Relaxed structures from a DFT study of an O vacancy near the interface of GeO2 on Ge(001)

They can include metastable forms and reference structures, such as a clean host or a free molecule. Learned potentials proposed many of the starting structures, and made any amorphous part.

A periodic cell (Ge124H6O62, charge -1, net moment 1 μB), relaxed in HSE06:
192
Lattice="11.3532 0 0 0 11.3532 0 0.4811 -0.3806 28.5721" pbc="T T T"
H 4.376 9.259 0.1
O 5.025 4.861 0.162
O 5.886 0.462 0.552
O 3.173 2.844 0.875
O 8.601 8.26 0.855
H 11.161 5.456 1.072
Ge 7.231 1.338 1.3
Ge 2.05 7.437 1.317
Ge 1.968 1.666 1.437
Ge 9.782 9.494 1.357
Ge 4.297 4.045 1.539
Ge 10.186 4.381 1.549
Ge 3.869 9.169 1.521
Ge 7.444 7.123 1.618
Ge 0.211 8.397 2.678
Ge 3.046 11.187 2.708
Ge 8.617 11.2 2.686
Ge 0.184 2.763 2.764
Ge 5.926 2.766 2.819
Ge 2.958 5.646 2.776
Ge 5.748 8.352 2.872
Ge 8.719 5.61 3.019
Ge 10.083 1.276 4.107
Ge 4.488 1.258 4.158
Ge 1.559 4.204 4.203
Ge 1.527 9.885 4.162
Ge 7.192 9.862 4.186
Ge 7.261 4.16 4.311
Ge 4.411 6.913 4.298
Ge 10.208 7.05 4.266
Ge 3.028 2.731 5.537
Ge 8.714 2.698 5.609
Ge 2.969 8.43 5.588
Ge 8.683 8.463 5.579
Ge 0.12 11.262 5.603
Ge 5.822 5.537 5.718
Ge 0.197 5.589 5.685
Ge 5.851 11.258 5.664
Ge 1.577 1.34 6.974
Ge 10.105 4.145 7.038
Ge 7.278 7.026 7.013
Ge 4.403 9.827 7.027
Ge 7.287 1.315 7.06
Ge 4.399 4.104 7.074
Ge 1.607 7.011 7.074
Ge 10.07 9.852 7.053
Ge 2.98 -0.085 8.403
Ge 0.186 2.738 8.442
Ge 8.674 5.589 8.417
Ge 5.846 8.42 8.441
Ge 8.678 -0.094 8.497
Ge 5.851 2.716 8.469
Ge 3.009 5.57 8.482
Ge 0.147 8.416 8.453
Ge 7.265 4.184 9.842
Ge 1.589 9.843 9.835
Ge 4.396 1.304 9.853
Ge 10.127 1.328 9.882
Ge 1.579 4.147 9.895
Ge 4.45 6.995 9.878
Ge 10.075 6.987 9.866
Ge 7.24 9.833 9.896
Ge 8.705 2.796 11.245
Ge 0.193 -0.119 11.276
Ge 5.776 -0.113 11.284
Ge 3.017 2.726 11.304
Ge 5.849 5.56 11.293
Ge 11.494 5.573 11.281
Ge 3.021 8.447 11.256
Ge 8.664 8.402 11.302
Ge 7.205 1.398 12.569
Ge 1.588 7.019 12.63
Ge 1.623 1.263 12.715
Ge 4.421 4.165 12.732
Ge 10.102 4.166 12.741
Ge 7.234 6.981 12.725
Ge 10.127 9.821 12.686
Ge 4.381 9.842 12.769
Ge 8.625 -0.025 13.894
Ge 5.851 2.728 14.127
Ge 11.566 2.69 14.081
Ge 2.963 5.617 14.076
Ge 5.781 8.378 14.147
Ge 11.586 8.397 14.118
Ge 8.678 5.608 14.153
Ge 2.984 -0.11 14.268
Ge 7.307 9.875 15.32
Ge 10.064 1.256 15.379
Ge 1.622 4.131 15.479
Ge 7.258 4.164 15.549
Ge 10.18 6.976 15.547
Ge 4.514 1.282 15.632
Ge 4.268 7.033 15.61
Ge 1.552 9.782 15.722
Ge 9.169 8.952 16.565
Ge 10.889 10.771 16.732
Ge 8.942 2.89 16.787
Ge 6.006 -0.201 16.895
Ge 3.328 3.047 16.897
Ge 11.347 5.277 16.879
Ge 5.642 5.462 16.851
O 10.085 4.118 17.288
Ge 2.95 8.413 17.273
O 4.49 4.262 17.481
H 6.902 0.657 17.788
O 6.43 6.435 18.106
H 0.593 5.648 18.214
O 8.441 8.808 18.174
O 8.474 2.157 18.326
O 2.513 2.462 18.347
O 10.813 0.12 18.365
Ge 4.69 9.746 18.385
O 2.085 7.443 18.542
O 10.696 7.482 19.342
O 3.935 11.052 19.288
O 6.754 3.89 19.531
O 5.564 8.742 19.544
Ge 6.364 7.205 19.683
Ge 9.209 8.363 19.674
O 1.096 9.71 19.701
Ge 8.245 3.002 19.832
Ge 0.979 7.974 19.811
Ge 11.072 10.761 19.932
Ge 2.583 2.934 20.029
O 9.629 3.975 20.203
O 3.855 4.092 20.244
O 1.098 3.743 20.405
O 7.958 7.415 20.407
O 9.707 9.816 20.512
Ge 5.501 4.387 20.667
O 5.562 6.118 20.786
Ge 3.931 0.214 20.949
O 11.477 0.694 20.988
O 2.811 1.542 21.032
O 8.01 1.89 21.148
O 5.549 0.759 21.299
Ge 10.973 3.898 21.314
O 1.306 7.503 21.443
O 3.439 10.278 21.971
Ge 6.546 1.921 22.112
O 5.914 3.553 22.142
O 10.92 5.428 22.083
O 5.494 8.345 22.479
O 10.75 2.74 22.59
Ge 11.285 1.087 22.678
Ge 0.444 6.745 22.798
Ge 4.379 9.444 23.207
O 10.12 -0.008 23.31
O 3.495 2.851 23.649
Ge 6.105 6.963 23.55
O 10.507 7.616 23.588
O 1.356 0.99 23.673
O 6.952 1.517 23.735
H 3.798 3.734 23.896
O 4.494 6.083 23.921
O 1.665 6.261 23.932
O 5.04 10.789 24.128
O 3.14 8.66 24.153
Ge 9.252 6.644 24.514
Ge 6.553 0.079 24.635
Ge 2.192 2.213 24.6
Ge 3.151 6.962 24.569
O 7.939 10.373 24.613
Ge 9.536 -0.3 24.935
O 1.099 3.494 24.987
O 5.955 8.12 25.002
O 10.316 5.381 25.237
O 10.477 9.779 25.644
H 9.506 0.955 25.783
O 2.89 1.417 25.983
O 8.681 7.603 25.951
Ge 11.371 4.314 26.061
O 6.398 0.636 26.288
O 3.052 6.814 26.324
Ge 7.013 7.945 26.34
O 1.702 10.145 26.566
O 10.45 3.027 26.846
Ge 11.516 9.435 26.967
Ge 2.671 0.12 27.098
O 11.776 7.728 27.15
O 6.363 6.555 27.197
O 1 5.063 27.32
O 6.802 9.354 27.384
Ge 1.765 6.64 27.485
Ge 5.941 10.869 27.53
O 4.195 10.776 27.575
O 8.116 4.317 27.68
Ge 9.385 3.233 28.221
Ge 6.95 5.433 28.376
O 1.791 0.71 28.492
O 10.811 9.97 28.485
O 8.663 1.657 28.561

A periodic cell (Ge124H6O62, charge -2), relaxed in HSE06:
192
Lattice="11.3532 0 0 0 11.3532 0 0.4811 -0.3806 28.5721" pbc="T T T"
O 5.004 4.952 0.255
H 4.438 9.28 0.256
O 5.886 0.413 0.487
O 3.211 2.844 0.915
O 8.686 8.205 0.863
H 11.244 5.384 1.024
Ge 7.245 1.26 1.263
Ge 2.142 7.297 1.363
Ge 9.92 9.364 1.432
Ge 2.027 1.64 1.473
Ge 4.314 4.057 1.618
Ge 10.267 4.35 1.584
Ge 7.5 7.112 1.655
Ge 3.885 9.094 1.659
Ge 8.685 11.139 2.658
Ge 0.257 2.736 2.815
Ge 5.977 2.723 2.808
Ge 0.341 8.289 2.775
Ge 3.11 11.166 2.754
Ge 5.823 8.334 2.939
Ge 3.023 5.623 2.956
Ge 8.789 5.587 3.039
Ge 10.132 1.234 4.115
Ge 4.541 1.242 4.193
Ge 7.282 9.83 4.221
Ge 1.58 9.867 4.21
Ge 1.63 4.143 4.298
Ge 7.327 4.114 4.313
Ge 10.267 7.011 4.33
Ge 4.533 6.866 4.391
Ge 3.092 2.682 5.609
Ge 8.774 2.661 5.622
Ge 3.043 8.404 5.609
Ge 8.749 8.433 5.63
Ge 0.175 11.247 5.639
Ge 0.249 5.543 5.741
Ge 5.917 11.232 5.68
Ge 5.94 5.496 5.78
Ge 1.628 1.308 7.029
Ge 4.463 9.804 7.05
Ge 7.338 1.295 7.081
Ge 4.465 4.086 7.109
Ge 10.152 4.107 7.076
Ge 1.666 6.995 7.095
Ge 7.358 6.999 7.074
Ge 10.13 9.837 7.088
Ge 3.034 11.234 8.435
Ge 8.727 -0.111 8.521
Ge 0.237 2.715 8.48
Ge 5.904 2.693 8.499
Ge 3.066 5.557 8.504
Ge 8.745 5.563 8.464
Ge 0.207 8.398 8.477
Ge 5.896 8.396 8.467
Ge 4.439 1.286 9.873
Ge 10.17 1.311 9.91
Ge 1.625 4.143 9.914
Ge 7.31 4.169 9.867
Ge 4.492 6.987 9.905
Ge 10.137 6.972 9.895
Ge 1.637 9.823 9.864
Ge 7.283 9.819 9.914
Ge 0.234 -0.137 11.297
Ge 5.818 -0.127 11.299
Ge 3.055 2.715 11.313
Ge 8.748 2.786 11.266
Ge 5.89 5.549 11.309
Ge 0.192 5.565 11.31
Ge 3.061 8.434 11.286
Ge 8.708 8.389 11.312
Ge 7.241 1.39 12.576
Ge 1.651 1.265 12.725
Ge 4.451 4.159 12.735
Ge 1.617 7.022 12.657
Ge 7.275 6.974 12.733
Ge 10.157 9.809 12.702
Ge 10.138 4.163 12.758
Ge 4.414 9.841 12.783
Ge 8.655 -0.031 13.901
Ge 5.88 2.724 14.12
Ge 11.589 2.684 14.097
Ge 2.988 5.61 14.076
Ge 0.248 8.39 14.145
Ge 5.818 8.375 14.143
Ge 8.714 5.608 14.168
Ge 3.012 -0.101 14.27
Ge 7.324 9.879 15.32
Ge 10.078 1.256 15.395
Ge 1.635 4.143 15.48
Ge 7.279 4.16 15.54
Ge 4.536 1.298 15.624
Ge 4.298 7.032 15.584
Ge 10.196 6.974 15.589
Ge 1.563 9.808 15.713
Ge 9.179 8.968 16.575
Ge 8.936 2.88 16.799
Ge 5.662 5.462 16.824
Ge 10.9 10.782 16.755
Ge 6.015 -0.188 16.882
Ge 3.342 3.062 16.877
Ge 11.357 5.257 16.908
Ge 2.968 8.422 17.205
O 10.107 4.078 17.305
O 4.494 4.283 17.477
H 6.907 0.65 17.793
O 6.491 6.457 18.038
O 8.42 8.891 18.179
O 8.408 2.149 18.324
O 2.489 2.459 18.302
H 0.6 5.58 18.257
Ge 4.668 9.773 18.339
O 10.769 0.138 18.39
O 2.057 7.442 18.432
O 10.658 7.505 19.238
O 3.866 11.052 19.243
O 6.633 3.877 19.474
O 5.584 8.781 19.47
Ge 6.356 7.234 19.608
O 1.078 9.715 19.618
Ge 0.95 7.979 19.686
Ge 9.185 8.379 19.657
Ge 8.117 2.994 19.82
Ge 11.063 10.756 19.942
Ge 2.495 2.95 19.977
O 9.503 3.964 20.18
O 3.712 4.164 20.194
O 0.971 3.701 20.321
O 7.938 7.412 20.366
O 9.724 9.787 20.545
Ge 5.373 4.435 20.584
O 5.454 6.164 20.637
Ge 3.834 0.213 20.906
O 11.489 0.654 21.028
O 2.757 1.577 20.994
O 7.873 1.923 21.169
O 5.449 0.76 21.266
Ge 10.867 3.889 21.259
O 1.276 7.487 21.308
O 10.805 5.462 21.941
O 3.313 10.294 21.928
Ge 6.373 1.975 22.085
O 5.763 3.609 22.062
O 5.428 8.409 22.373
O 10.688 2.742 22.554
Ge 0.414 6.716 22.635
Ge 11.32 1.12 22.702
Ge 4.267 9.412 23.136
Ge 6.087 6.916 23.328
O 10.244 -0.015 23.428
O 10.545 7.674 23.473
O 4.427 6.016 23.576
O 1.414 1.118 23.651
O 6.652 1.625 23.742
O 3.504 2.959 23.712
O 1.593 6.164 23.753
H 3.795 3.867 23.876
O 3.026 8.558 24.014
O 4.857 10.748 24.134
Ge 3.132 6.835 24.352
O 7.812 10.565 24.446
Ge 6.336 0.133 24.593
Ge 2.192 2.33 24.647
Ge 9.271 0.103 24.88
O 5.805 7.988 24.897
O 1.041 3.572 25.013
Ge 10.083 7.223 25.112
H 9.028 1.533 25.303
O 10.265 5.495 25.265
O 8.565 7.808 25.664
O 2.854 1.509 26.036
Ge 11.372 4.424 26.124
O 3.034 6.505 26.05
O 11.278 8.043 26.137
Ge 6.894 7.904 26.201
O 9.997 10.596 26.209
O 6.248 0.62 26.269
O 1.504 10.336 26.374
Ge 11.311 9.672 26.827
O 10.437 3.12 26.852
Ge 2.591 0.15 27.078
O 6.507 6.467 27.107
O 0.854 5.365 27.303
Ge 1.785 6.957 27.252
O 6.682 9.301 27.257
O 4.082 10.701 27.523
Ge 5.835 10.812 27.497
O 8.097 4.245 27.799
Ge 9.418 3.202 28.284
Ge 6.969 5.436 28.424
O 1.793 0.703 28.533
O 8.723 1.598 28.56
O 11.171 9.629 28.554

A periodic cell (Ge248H12O125, charge +2), relaxed in HSE06:
385
Lattice="11.3532 11.3532 0 -11.3532 11.3532 0 0.4811 -0.3806 28.5721" pbc="T T T"
H 4.376 9.115 0.01
O -6.306 16.171 0.039
H -7.056 9.292 0.081
O 4.924 16.25 0.095
O 6.339 11.154 0.312
O -5.56 11.908 0.594
O -2.803 8.207 0.785
O -8.186 14.164 0.783
O 3.112 14.188 0.785
O -2.728 19.581 0.756
H -0.236 5.388 0.964
H -0.21 16.788 1.069
Ge 7.232 12.468 1.151
Ge 2.001 7.4 1.291
Ge -1.618 9.445 1.297
Ge -4.134 12.7 1.321
Ge 3.856 9.126 1.441
Ge -9.375 13.003 1.429
Ge 1.942 12.991 1.388
Ge -7.056 15.374 1.438
Ge 2.052 18.854 1.41
Ge -1.574 20.782 1.39
Ge -1.197 4.325 1.498
Ge -7.458 9.214 1.538
Ge 4.256 15.358 1.467
Ge -3.939 18.465 1.489
Ge -3.919 7.08 1.635
Ge -1.175 15.714 1.575
Ge 0.161 8.357 2.645
Ge 0.173 2.739 2.731
Ge 2.949 5.605 2.714
Ge 3.015 11.142 2.651
Ge -8.31 11.197 2.739
Ge -2.753 11.165 2.652
Ge 8.634 11.172 2.683
Ge 5.883 13.977 2.657
Ge 0.166 14.07 2.748
Ge 0.175 19.728 2.749
Ge 5.735 8.327 2.802
Ge -5.452 14.134 2.804
Ge 2.942 16.948 2.761
Ge -5.605 8.336 2.872
Ge -2.64 5.545 2.995
Ge -2.698 16.956 2.962
Ge 1.499 9.846 4.115
Ge 7.18 9.822 4.146
Ge -1.291 12.589 4.083
Ge 4.462 12.556 4.106
Ge 10.095 12.604 4.092
Ge 1.549 4.181 4.166
Ge 4.401 6.886 4.238
Ge -1.168 6.999 4.247
Ge -4.166 9.847 4.179
Ge -9.827 9.88 4.182
Ge -6.86 12.615 4.165
Ge 7.22 15.403 4.198
Ge 1.529 15.517 4.188
Ge -4.121 15.513 4.297
Ge 4.39 18.246 4.277
Ge -1.201 18.347 4.269
Ge 2.956 8.402 5.547
Ge 3.017 14.047 5.511
Ge -8.341 14.077 5.531
Ge -2.684 8.428 5.564
Ge 0.106 11.229 5.578
Ge 5.837 11.224 5.627
Ge -2.656 14.035 5.582
Ge 8.694 14.018 5.574
Ge 5.814 16.821 5.649
Ge -2.699 19.793 5.578
Ge 2.959 19.76 5.594
Ge 0.109 22.603 5.617
Ge 0.196 5.563 5.666
Ge -5.505 11.246 5.662
Ge -5.556 16.89 5.702
Ge 0.167 16.902 5.678
Ge -1.265 4.123 7.009
Ge -4.095 6.975 6.974
Ge -6.958 9.815 7.022
Ge -1.296 9.827 7.033
Ge 4.384 9.803 6.997
Ge 10.046 9.837 7.043
Ge 7.269 12.639 7.03
Ge -9.786 12.689 6.973
Ge 1.558 12.665 6.952
Ge 4.384 15.43 7.043
Ge -1.272 15.467 7.035
Ge -4.105 18.365 7.012
Ge 1.599 6.995 7.052
Ge -4.075 12.662 7.051
Ge -6.973 15.457 7.061
Ge 1.577 18.342 7.059
Ge 0.166 2.729 8.441
Ge -2.687 5.568 8.406
Ge -5.513 8.392 8.422
Ge 0.139 8.401 8.439
Ge 5.822 8.411 8.441
Ge 2.967 11.248 8.389
Ge -8.383 11.263 8.402
Ge 0.169 14.064 8.437
Ge -2.701 16.928 8.412
Ge 0.124 19.757 8.446
Ge 2.994 5.562 8.481
Ge -2.682 11.246 8.485
Ge 8.657 11.246 8.493
Ge 5.837 14.048 8.45
Ge -5.519 14.069 8.458
Ge 2.993 16.901 8.462
Ge -4.104 4.165 9.828
Ge -9.789 9.841 9.821
Ge 1.574 9.829 9.828
Ge 4.376 12.646 9.84
Ge -6.97 12.662 9.847
Ge -4.116 15.537 9.842
Ge -1.247 1.32 9.878
Ge 1.563 4.144 9.894
Ge -6.921 6.98 9.858
Ge -1.284 6.978 9.857
Ge 4.427 6.988 9.882
Ge -4.123 9.824 9.883
Ge 7.216 9.827 9.894
Ge -1.246 12.666 9.885
Ge 1.561 15.486 9.882
Ge -1.301 18.331 9.859
Ge -8.347 8.447 11.236
Ge -2.676 14.147 11.246
Ge 0.175 -0.121 11.278
Ge 3.007 2.729 11.315
Ge -2.668 2.786 11.253
Ge 0.136 5.572 11.293
Ge 5.826 5.561 11.307
Ge -2.693 8.402 11.296
Ge 3.001 8.438 11.271
Ge 8.643 8.396 11.302
Ge 0.184 11.224 11.276
Ge 5.758 11.241 11.288
Ge -5.582 11.254 11.28
Ge 3.002 14.072 11.303
Ge 0.124 16.92 11.275
Ge 5.835 16.903 11.28
Ge 7.182 12.746 12.581
Ge -4.172 12.77 12.594
Ge 1.579 18.372 12.606
Ge 1.61 1.266 12.716
Ge -1.265 4.168 12.743
Ge -4.129 6.978 12.704
Ge 1.583 7.011 12.661
Ge 7.21 6.986 12.737
Ge -1.231 9.817 12.693
Ge 10.107 9.813 12.684
Ge -6.988 9.852 12.746
Ge 1.603 12.616 12.715
Ge -1.278 15.522 12.738
Ge 4.411 15.513 12.726
Ge 4.41 4.167 12.758
Ge 4.361 9.843 12.777
Ge -2.732 11.347 13.894
Ge 8.599 11.317 13.905
Ge 0.207 2.698 14.091
Ge 2.96 5.614 14.136
Ge -5.58 8.389 14.115
Ge 0.218 8.39 14.14
Ge 0.192 14.053 14.08
Ge 5.838 14.087 14.143
Ge 2.959 16.99 14.064
Ge 0.227 19.745 14.099
Ge -2.696 5.613 14.151
Ge 5.766 8.388 14.177
Ge -5.52 14.105 14.189
Ge -2.702 16.968 14.164
Ge -8.374 11.253 14.269
Ge 2.971 11.254 14.275
Ge -4.066 9.887 15.289
Ge 7.277 9.888 15.367
Ge -1.315 12.641 15.4
Ge 10.036 12.624 15.365
Ge 1.591 4.136 15.528
Ge 1.596 15.518 15.45
Ge -1.19 18.346 15.525
Ge -4.113 4.188 15.558
Ge -1.212 6.985 15.56
Ge 4.482 12.652 15.644
Ge -4.105 15.564 15.624
Ge 4.271 18.418 15.589
Ge 4.262 7.061 15.675
Ge 1.529 9.806 15.723
Ge -6.868 12.639 15.672
Ge 1.535 21.139 15.694
Ge 9.151 8.947 16.587
Ge -2.222 8.975 16.559
Ge -0.49 10.793 16.729
Ge 10.883 10.796 16.708
Ge -2.436 2.899 16.785
Ge -2.41 14.286 16.843
Ge -0.051 5.291 16.904
Ge -5.321 11.17 16.889
Ge 5.983 11.192 16.934
Ge 3.3 14.451 16.871
Ge -0.014 16.661 16.866
Ge 5.626 16.854 16.861
Ge 3.3 3.057 16.966
Ge 5.611 5.493 16.985
Ge -8.387 8.446 17.247
O -1.295 4.113 17.324
Ge 2.92 8.449 17.301
O -1.249 15.494 17.354
O 4.502 4.235 17.539
O 4.487 15.632 17.468
H -4.414 12.027 17.774
H 6.879 12.041 17.835
H 0.536 5.676 18.246
O -5.008 6.464 18.174
O 8.444 8.613 18.208
O -2.979 8.873 18.169
H 0.605 17.063 18.184
O 10.926 11.566 18.321
O 8.419 13.509 18.32
O 2.474 13.926 18.349
Ge -6.654 9.794 18.388
Ge 4.65 9.794 18.433
O -0.532 11.51 18.363
O -2.907 13.627 18.423
O 2.557 2.609 18.512
O 6.15 6.304 18.521
O 2.142 18.778 18.522
O 2.052 7.515 18.604
O -0.716 7.581 19.346
O -7.338 11.17 19.28
O 3.834 11.052 19.363
O -0.596 18.813 19.49
O -5.863 8.785 19.619
O 6.831 15.345 19.595
O 1.176 21.063 19.608
Ge -5.014 7.268 19.724
Ge -2.203 8.471 19.669
O 5.542 8.826 19.672
Ge -2.055 19.759 19.708
Ge 6.441 7.371 19.827
Ge 0.912 8.051 19.823
Ge 8.265 14.352 19.829
O -4.509 15.413 19.776
Ge 1.069 19.337 19.786
O 1.06 9.784 19.855
Ge 11.203 10.815 19.852
Ge -3.016 14.472 19.927
Ge -0.325 10.848 19.95
Ge 2.597 14.461 19.995
Ge 2.727 3.108 20.164
O -1.603 3.837 20.151
O 3.912 15.564 20.212
O -1.657 15.484 20.274
O 3.963 4.361 20.408
O -3.42 7.512 20.435
O 9.792 9.92 20.419
O 1.173 15.346 20.445
O -1.706 9.919 20.518
O 8.008 7.577 20.572
O 1.253 3.857 20.683
Ge 5.547 15.828 20.693
O 0.383 0.685 20.938
O -5.72 6.193 20.92
Ge -7.249 11.67 20.932
Ge -5.753 15.799 20.919
Ge 3.829 11.708 20.959
O 0.035 12.184 20.975
O 2.759 13.062 21.012
O -8.241 13.082 21.147
O 7.953 13.251 21.147
O -5.608 12.121 21.339
O -3.192 13.384 21.273
Ge -0.355 3.842 21.355
O 5.873 6.24 21.361
O 5.471 12.096 21.39
Ge -0.301 15.411 21.36
O 1.475 18.955 21.439
O 1.197 7.494 21.456
O -7.736 10.319 21.909
O -0.581 5.361 22.139
O 3.217 10.543 22.102
Ge 6.493 13.311 22.103
Ge -4.66 13.284 22.208
O 5.859 14.934 22.161
O -0.376 16.944 22.161
O -5.388 14.892 22.348
O 5.239 8.579 22.427
Ge 0.088 1.036 22.616
O -0.621 2.622 22.566
O -5.588 8.43 22.583
Ge 0.288 6.719 22.737
Ge -0.105 12.552 22.67
O -0.449 14.259 22.653
Ge 0.726 18.113 22.774
Ge 5.627 7.019 23.047
Ge -6.838 9.529 23.167
O 10.385 11.159 23.211
Ge 4.133 9.658 23.255
O -1.335 11.54 23.318
O 1.501 1.019 23.626
O -0.995 7.597 23.555
O 3.594 13.955 23.609
O -3.6 6.41 23.741
O 1.286 12.309 23.693
O 6.865 12.91 23.74
O 3.497 2.994 23.783
O 4.297 6.176 23.773
Ge -5.138 7.221 23.787
O -4.259 12.867 23.824
O 2.009 17.471 23.764
O 1.479 6.295 23.939
H 4.046 14.743 23.924
O -0.307 19.072 23.855
O 4.828 17.505 24.034
O -8.034 8.62 24.061
O -6.205 10.833 24.136
O 6.94 7.185 24.164
O 3.058 8.7 24.224
H 3.964 3.679 24.269
O 7.99 10.391 24.307
O 5.054 10.682 24.301
Ge 3.342 18.296 24.539
Ge 2.169 2.274 24.634
Ge -2.093 6.745 24.637
Ge 2.931 6.994 24.567
Ge 6.599 11.419 24.576
Ge 2.284 13.401 24.602
O -3.309 10.362 24.73
Ge 9.556 11.076 24.739
Ge -4.688 11.432 24.707
O 0.942 3.477 24.883
Ge -1.721 11.11 24.971
O -1.284 5.283 25.139
O 1.399 14.792 25.148
O -5.23 8.292 25.177
O -0.706 16.709 25.333
Ge -0.87 18.43 25.376
O -0.61 9.877 25.498
H 9.502 12.387 25.495
O 10.327 9.824 25.713
Ge 7.2 7.561 25.883
H -1.761 12.295 25.91
O 2.994 12.482 25.885
Ge -0.129 4.281 25.984
O -2.561 7.693 26.041
O -2.411 18.859 26.027
O -8.545 12.858 26.061
Ge 0.25 15.521 26.191
O 3.008 6.689 26.271
O 6.593 11.824 26.268
O -4.901 11.998 26.34
O 3.094 18.189 26.27
O -9.65 10.166 26.449
O 6.477 9.03 26.523
Ge -4.209 8.022 26.552
O 0.346 19.055 26.662
O -1.024 2.991 26.761
O 6.473 6.275 26.785
O 1.883 9.877 26.754
O 0.376 7.632 26.938
Ge 0.219 9.364 26.923
O -0.785 14.311 26.888
Ge 0.172 20.879 26.907
Ge 2.77 11.317 27.132
Ge -8.662 11.475 27.085
O 0.88 5.025 27.207
O -4.896 6.568 27.208
Ge 6.052 10.559 27.331
O -7.135 10.711 27.419
O 1.128 16.425 27.415
Ge 1.688 6.573 27.462
Ge 1.867 18.009 27.497
O -4.446 9.42 27.562
O 4.348 10.777 27.641
Ge -5.402 10.903 27.585
O -3.147 15.612 27.605
O -3.326 4.229 27.692
Ge -2.034 3.15 28.195
Ge -1.923 14.528 28.241
Ge -4.377 16.715 28.208
Ge -4.434 5.384 28.414
O -0.589 9.872 28.386
O 1.819 12.009 28.42
O -9.54 11.93 28.513
O 8.643 12.893 28.456
O -2.69 12.97 28.55
O -0.326 21.14 28.526
